Relaxed crystal structures

BaCaGe (Pnma), relaxed in r2SCAN+rVV10:
{"group": "Pnma", "cell": {"a": 8.555, "b": 5.07, "c": 9.071}, "sites": [["Ba", "4c", 0.5267, 0.25, 0.6766], ["Ca", "4c", 0.6421, 0.25, 0.0763], ["Ge", "4c", 0.2824, 0.25, 0.1069]]}

Ba3Ge4C2 (Ibam), relaxed in r2SCAN+rVV10:
{"group": "Ibam", "cell": {"a": 8.966, "b": 8.749, "c": 12.347}, "sites": [["Ba", "4a", 0, 0, 0.25], ["Ba", "8j", 0.1643, 0.6949, 0], ["Ge", "16k", 0.105, 0.6048, 0.3184], ["C", "8j", 0.0623, 1.0326, 0]]}

Cs2BaGe4 (I4/mcm), relaxed in r2SCAN+rVV10:
{"group": "I4/mcm", "cell": {"a": 8.464, "c": 14.568}, "sites": [["Ba", "4a", 0, 0, 0.25], ["Cs", "8h", 0.1788, 0.6788, 0], ["Ge", "16l", 0.1073, 0.6073, 0.3111]]}

Ba6PbGe2 (P-62m), relaxed in r2SCAN+rVV10:
{"group": "P-62m", "cell": {"a": 8.831, "c": 5.34}, "sites": [["Ba", "3f", 0.2701, 0, 0], ["Ba", "3g", 0.5813, 0, 0.5], ["Ge", "2c", "1/3", "2/3", 0], ["Pb", "1b", 0, 0, 0.5]]}

Ba2Ge (P-62m), relaxed in r2SCAN+rVV10:
{"group": "P-62m", "cell": {"a": 8.711, "c": 5.171}, "sites": [["Ba", "3f", 0.262, 0, 0], ["Ba", "3g", 0.5904, 0, 0.5], ["Ge", "2c", "1/3", "2/3", 0], ["Ge", "1b", 0, 0, 0.5]]}

Ba8PbGe3 (Pm), relaxed in r2SCAN+rVV10:
{"group": "Pm", "cell": {"a": 8.48, "b": 5.48, "c": 10.221, "beta": 90.55}, "sites": [["Pb", "1a", 0.25, 0, 0.1], ["Ge", "1a", 0.7471, 0, 0.4019], ["Ge", "1b", 0.7531, 0.5, 0.8961], ["Ge", "1b", 0.248, 0.5, 0.5937], ["Ba", "1a", 0.6654, 0, 0.0817], ["Ba", "1a", 0.1416, 0, 0.4248], ["Ba", "1a", 0.5162, 0, 0.6676], ["Ba", "1a", 0.0088, 0, 0.8169], ["Ba", "1b", 0.3573, 0.5, 0.9025], ["Ba", "1b", 0.8485, 0.5, 0.5802], ["Ba", "1b", 0.478, 0.5, 0.3239], ["Ba", "1b", 0.9767, 0.5, 0.1737]]}

CsBa7Ge3Bi (Pm), relaxed in r2SCAN+rVV10:
{"group": "Pm", "cell": {"a": 8.614, "b": 5.472, "c": 10.272, "beta": 91.62}, "sites": [["Bi", "1a", 0.26, 0, 0.095], ["Ge", "1a", 0.7225, 0, 0.4056], ["Ge", "1b", 0.729, 0.5, 0.8821], ["Ge", "1b", 0.2278, 0.5, 0.5881], ["Ba", "1a", 0.6688, 0, 0.0791], ["Ba", "1a", 0.1196, 0, 0.4193], ["Ba", "1a", 0.5018, 0, 0.663], ["Ba", "1a", -0.0105, 0, 0.8136], ["Ba", "1b", 0.3454, 0.5, 0.8953], ["Ba", "1b", 0.8321, 0.5, 0.5743], ["Ba", "1b", 0.4643, 0.5, 0.3227], ["Cs", "1b", 0.964, 0.5, 0.1868]]}

Ra4Ba4PbGe3 (Pm), relaxed in r2SCAN+rVV10:
{"group": "Pm", "cell": {"a": 8.772, "b": 5.533, "c": 10.236, "beta": 90.6}, "sites": [["Pb", "1a", 0.254, 0, 0.1], ["Ge", "1a", 0.7531, 0, 0.3966], ["Ge", "1b", 0.7376, 0.5, 0.8908], ["Ge", "1b", 0.2332, 0.5, 0.594], ["Ba", "1a", 0.6556, 0, 0.0776], ["Ba", "1a", 0.1349, 0, 0.4238], ["Ra", "1a", 0.517, 0, 0.6655], ["Ra", "1a", 0.0086, 0, 0.8148], ["Ba", "1b", 0.3545, 0.5, 0.9012], ["Ba", "1b", 0.8469, 0.5, 0.576], ["Ra", "1b", 0.4703, 0.5, 0.3222], ["Ra", "1b", 0.9687, 0.5, 0.1713]]}

Ra3BaGe2 (P21/m), relaxed in r2SCAN+rVV10:
{"group": "P2_1/m", "cell": {"a": 8.545, "b": 5.523, "c": 10.427, "beta": 89.88}, "sites": [["Ge", "2e", 0.2458, 0.25, 0.102], ["Ge", "2e", 0.7388, 0.25, 0.4016], ["Ra", "2e", 0.6441, 0.25, 0.0838], ["Ra", "2e", 0.1467, 0.25, 0.4181], ["Ba", "2e", 0.5171, 0.25, 0.6676], ["Ra", "2e", 0.0182, 0.25, 0.8289]]}
